Relaxed crystal structures

Mn2Fe3Ga3 (Cmmm), relaxed in r2SCAN:
{"group": "Cmmm", "cell": {"a": 7.728, "b": 7.391, "c": 3.595}, "sites": [["Ga", "2a", 0, 0, 0], ["Ga", "4h", 0.2691, 0, 0.5], ["Fe", "2b", 0.5, 0, 0], ["Mn", "4e", 0.25, 0.25, 0], ["Fe", "4j", 0, 0.2391, 0.5]]}

Mn4Fe2Ga3 (C2/m), relaxed in r2SCAN:
{"group": "C2/m", "cell": {"a": 12.166, "b": 3.388, "c": 6.232, "beta": 107.86}, "sites": [["Ga", "2a", 0, 0, 0], ["Ga", "4i", 0.8754, 0, 0.33], ["Fe", "4i", 0.223, 0, 0.3401], ["Mn", "4i", 0.5545, 0, 0.3348], ["Mn", "4i", 0.6652, 0, 0.0052]]}
